Relaxed surfaces of Ta2TcB2 (Cmmm)

Miller indices refer to the conventional cell with roughly a = 3.1 Å, b = 11.6 Å, c = 3.2 Å. A slab's termination, or an adsorbate's site, needn't be the most stable one. Unless it was free, the lattice is the bulk crystal's, which may come from another functional.

A (111) slab (8 B, 8 Ta and 4 Tc atoms), relaxed in RPBE:
20
Lattice="4.5518 0 0 1.0868 5.9805 0 0 0 22.5218" pbc="T T F"
B 1.192 3.652 7.509
Ta 3.451 4.391 7.747
B 4.649 2.335 7.906
Tc 1.184 5.965 7.973
Ta 2.362 1.635 8.216
B 3.463 3.181 9.753
Ta 1.197 3.945 9.855
Tc 3.483 5.539 10.151
Ta 4.675 1.184 10.385
B 2.385 1.968 10.579
B 1.285 2.716 11.942
Ta 3.547 3.5 12.137
Tc 1.274 5.126 12.37
Ta 2.473 0.739 12.666
B 4.758 1.503 12.769
Ta 1.308 3.048 14.306
Tc 3.573 4.7 14.549
B 3.572 2.349 14.616
Ta 0.219 0.293 14.775
B 2.478 1.032 15.013

A (111) slab with N added as an adsorbate (16 B, 1 N, 16 Ta and 8 Tc atoms), relaxed in RPBE with the first 20 atoms held:
41
Lattice="-3.4651 5.9805 0 -5.6386 -5.9805 0 0 0 22.5218" pbc="T T F"
B -4.447 -2.329 6.259
B -3.36 3.652 6.259
Ta -6.74 -1.59 6.497
Ta -2.188 -1.59 6.497
B -5.541 -3.646 6.656
Tc -9.006 -0.016 6.723
Tc -4.455 -0.016 6.723
B -4.454 2.335 6.656
Ta -6.742 1.635 6.966
Ta -2.19 1.635 6.966
B -6.727 -2.799 8.503
B -5.64 3.181 8.503
Ta -4.441 -2.036 8.605
Ta -3.355 3.945 8.605
Tc -6.708 -0.442 8.901
Tc -2.156 -0.442 8.901
Ta -5.516 -4.797 9.135
Ta -4.429 1.184 9.135
B -6.718 1.968 9.329
B -2.166 1.968 9.329
B -4.353 -3.266 10.69
B -3.265 2.714 10.703
Ta -6.645 -2.481 10.875
Ta -5.545 3.489 10.87
Tc -4.351 -0.866 11.138
Tc -3.276 5.137 11.119
Ta -6.632 0.729 11.408
Ta -2.069 0.723 11.399
B -4.362 1.502 11.548
B -5.448 -4.449 11.563
Ta -4.27 -2.913 13.041
B -6.547 -3.715 13.08
B -5.462 2.265 13.14
Ta -3.178 3.025 13.136
Tc -6.586 -1.276 13.297
Tc -2.045 -1.291 13.285
Ta -4.289 0.238 13.535
Ta -8.824 0.281 13.63
B -6.585 1.034 13.727
B -2.027 1 13.714
N -3.091 4.472 14.475

A (111) slab with N added as an adsorbate (16 B, 1 N, 16 Ta and 8 Tc atoms), relaxed in RPBE with the first 20 atoms held:
41
Lattice="-3.4651 5.9805 0 -5.6386 -5.9805 0 0 0 22.5218" pbc="T T F"
B -4.447 -2.329 6.259
B -3.36 3.652 6.259
Ta -6.74 -1.59 6.497
Ta -2.188 -1.59 6.497
B -5.541 -3.646 6.656
Tc -9.006 -0.016 6.723
Tc -4.455 -0.016 6.723
B -4.454 2.335 6.656
Ta -6.742 1.635 6.966
Ta -2.19 1.635 6.966
B -6.727 -2.799 8.503
B -5.64 3.181 8.503
Ta -4.441 -2.036 8.605
Ta -3.355 3.945 8.605
Tc -6.708 -0.442 8.901
Tc -2.156 -0.442 8.901
Ta -5.516 -4.797 9.135
Ta -4.429 1.184 9.135
B -6.718 1.968 9.329
B -2.166 1.968 9.329
B -4.353 -3.253 10.711
B -3.27 2.72 10.685
Ta -6.629 -2.479 10.862
Ta -5.556 3.505 10.864
Tc -4.358 -0.843 11.108
Tc -3.274 5.12 11.105
Ta -6.646 0.74 11.445
Ta -2.063 0.723 11.394
B -5.439 -4.459 11.608
B -4.371 1.535 11.57
B -6.593 -3.714 13.012
B -5.406 2.276 13.044
Ta -3.184 3.083 13.022
Ta -4.277 -2.936 13.165
Tc -6.572 -1.29 13.238
Tc -2.035 -1.28 13.275
Ta -4.259 0.246 13.516
Ta -5.363 -5.675 13.639
B -2.053 1.036 13.714
B -6.496 1.008 13.894
N -4.17 -4.375 14.641

A (111) slab (16 B, 16 Ta and 8 Tc atoms), relaxed in RPBE with the first 20 atoms held:
40
Lattice="-3.4651 5.9805 0 -5.6386 -5.9805 0 0 0 22.5218" pbc="T T F"
B -4.447 -2.329 6.259
B -3.36 3.652 6.259
Ta -6.74 -1.59 6.497
Ta -2.188 -1.59 6.497
B -5.541 -3.646 6.656
Tc -9.006 -0.016 6.723
Tc -4.455 -0.016 6.723
B -4.454 2.335 6.656
Ta -6.742 1.635 6.966
Ta -2.19 1.635 6.966
B -6.727 -2.799 8.503
B -5.64 3.181 8.503
Ta -4.441 -2.036 8.605
Ta -3.355 3.945 8.605
Tc -6.708 -0.442 8.901
Tc -2.156 -0.442 8.901
Ta -5.516 -4.797 9.135
Ta -4.429 1.184 9.135
B -6.718 1.968 9.329
B -2.166 1.968 9.329
B -4.357 -3.265 10.691
B -3.27 2.715 10.691
Ta -6.648 -2.481 10.887
Ta -5.561 3.499 10.887
Tc -4.368 -0.856 11.119
Tc -3.281 5.124 11.119
Ta -6.632 0.74 11.416
Ta -2.081 0.74 11.416
B -5.434 -4.48 11.516
B -4.347 1.501 11.516
Ta -4.338 -2.934 13.057
Ta -3.251 3.046 13.056
Tc -6.622 -1.283 13.3
Tc -2.071 -1.283 13.299
B -6.625 -3.632 13.372
B -5.539 2.349 13.371
Ta -5.427 -5.688 13.524
Ta -4.339 0.293 13.524
B -6.633 1.03 13.763
B -2.081 1.03 13.764
